Relaxed structures: In0.25Ga0.75As/In0.1875Al0.375Ga0.4375As0.75Sb0.25 on GaAs(001)

Each layer is strained to the substrate's lattice, and an alloy is one quasirandom cell.

Bulk In0.1875Al0.375Ga0.4375As0.75Sb0.25, strained in its (001) plane (6 Al, 12 As, 7 Ga, 3 In and 4 Sb atoms), relaxed in r2SCAN+rVV10:
32
Lattice="7.9917 0 0 0 7.9917 0 0 0 12.094" pbc="T T T"
In 7.975 7.984 0.744
Ga 7.967 4.02 0.759
Ga 4.009 4.07 0.852
Al 4.005 7.888 0.872
As 1.964 4.017 2.216
As 6.021 4.024 2.231
As 2.047 7.953 2.345
As 5.936 7.956 2.349
Al 6.065 2.03 3.634
Al 1.909 2.03 3.665
Al 5.999 5.949 3.729
Ga 1.989 5.938 3.758
Sb 4.008 2.085 5.192
As 7.961 2.093 5.154
As 4.023 5.897 5.162
As 7.966 5.907 5.151
Ga 7.928 4.023 6.692
In 7.92 7.981 6.695
Al 4.108 4.104 6.789
In 4.072 7.895 6.818
Sb 1.993 4.04 8.29
As 6.03 4.036 8.275
Sb 1.956 7.963 8.515
As 6.04 7.966 8.49
Al 6.067 2.056 9.751
Ga 6.001 5.945 9.864
Ga 1.917 2.076 9.953
Ga 2.003 5.927 10.059
As 7.933 2.118 11.33
As 7.95 5.889 11.335
Sb 4.034 2.002 11.412
As 4.04 5.975 11.423

A superlattice of the two layers (10 Al, 43 As, 27 Ga, 11 In and 5 Sb atoms), relaxed in r2SCAN:
96
Lattice="7.9917 0 0 0 7.9917 0 0 0 35.7307" pbc="T T T"
In 7.953 0.018 0.598
Ga 7.948 3.992 0.599
Ga 4.023 4.077 0.726
Ga 4.04 7.903 0.697
As 1.957 4.011 1.996
As 2.07 7.973 2.072
As 6.016 4.002 2.168
As 5.932 7.984 2.244
In 2.008 2.017 3.638
Ga 6.002 5.979 3.64
Ga 5.978 2.011 3.653
In 1.974 5.972 3.673
As 4.082 2.007 5.191
As 7.902 1.997 5.174
As 4.1 5.979 5.154
As 7.873 5.991 5.186
Ga 4.044 4.01 6.579
Ga 7.937 4 6.596
Ga 4.046 7.972 6.58
Ga 7.939 7.984 6.593
As 2.009 4.077 7.925
As 1.999 7.905 7.941
As 5.991 0.003 8.073
As 5.975 3.991 8.059
In 2.017 2.004 9.481
Ga 5.978 2.008 9.479
Ga 2.016 5.98 9.455
Ga 5.984 5.983 9.469
As 7.982 5.911 10.857
As 4.016 6.002 10.923
As 4.107 1.982 11.019
As 7.883 2.082 10.954
Ga 4.045 4.012 12.367
Ga 7.925 4.02 12.406
Ga 4.063 7.968 12.418
In 7.93 7.965 12.437
As 2.01 3.994 13.687
As 2.105 0.001 13.819
As 5.954 4.018 13.918
As 5.892 7.975 14.051
In 2.043 2.041 15.382
Ga 5.945 2.037 15.41
In 2.056 5.949 15.372
Ga 5.932 5.956 15.433
As 7.914 5.904 16.823
As 7.906 2.086 16.853
As 4.076 2 17
As 4.068 5.985 17.015
Ga 7.959 4.017 18.333
Al 4.021 0.001 18.434
Ga 4.016 3.987 18.414
In 7.973 7.97 18.366
As 1.966 3.997 19.781
As 6.017 4.007 19.814
As 2.069 7.973 19.923
As 5.924 7.973 19.948
Al 6.074 2.034 21.239
Al 1.903 2.034 21.258
Ga 2.009 5.936 21.319
Al 5.98 5.947 21.301
As 7.969 5.904 22.704
Sb 4.005 2.09 22.782
As 7.967 2.094 22.754
As 4.022 5.896 22.754
Ga 7.932 4.034 24.273
In 7.931 7.968 24.273
Al 4.11 4.105 24.381
In 4.071 7.899 24.41
Sb 1.992 4.045 25.879
As 6.035 4.039 25.86
Sb 1.953 7.965 26.109
As 6.05 7.965 26.072
Al 6.072 2.057 27.337
Ga 1.906 2.082 27.546
Ga 6.006 5.946 27.453
Ga 2 5.927 27.652
As 7.926 2.127 28.934
As 7.949 5.884 28.935
Sb 4.035 2.001 28.992
As 4.043 5.977 29.003
In 7.973 7.985 30.432
Ga 7.965 4.026 30.474
Ga 4.012 4.073 30.523
Al 4.007 7.886 30.546
As 1.988 4.029 31.91
As 5.999 4.034 31.934
As 2.055 7.948 32.017
As 5.928 7.951 32.032
Al 1.944 2.025 33.331
Al 6.048 2.027 33.315
Al 5.979 5.959 33.44
Ga 2.009 5.95 33.462
As 7.978 2.097 34.772
As 7.969 5.904 34.825
Sb 4.013 2.012 34.917
As 4.019 5.972 34.925
